Relaxed structures: ZnTe/MgS on CdS(001)

Each layer is strained to the substrate's lattice, and an alloy is one quasirandom cell.

Bulk ZnTe, strained in its (001) plane (ZnTe), relaxed in r2SCAN+rVV10:
{"group": "I-4m2", "cell": {"a": 4.146, "c": 6.328}, "sites": [["Te", "2b", 0, 0, 0.5], ["Zn", "2d", 0, 0.5, 0.75]]}

A superlattice of the two layers (6 Mg, 6 S, 6 Te and 6 Zn atoms), relaxed in r2SCAN:
24
Lattice="4.1458 0 0 0 4.1458 0 0 0 34.9862" pbc="T T T"
Zn 0 0 0.776
Te 2.073 0 2.358
Zn 2.073 2.073 3.938
Te 0 2.073 5.522
Zn 0 0 7.107
Te 2.073 0 8.691
Zn 2.073 2.073 10.276
Te 0 2.073 11.859
Zn 0 0 13.444
Te 2.073 0 15.026
Zn 2.073 2.073 16.61
Te 0 2.073 18.19
Mg 0 0 19.966
S 2.073 0 21.302
Mg 2.073 2.073 22.629
S 0 2.073 23.95
Mg 0 0 25.274
S 2.073 0 26.596
Mg 2.073 2.073 27.922
S 0 2.073 29.244
Mg 0 0 30.57
S 2.073 0 31.892
Mg 2.073 2.073 33.217
S 0 2.073 34.537
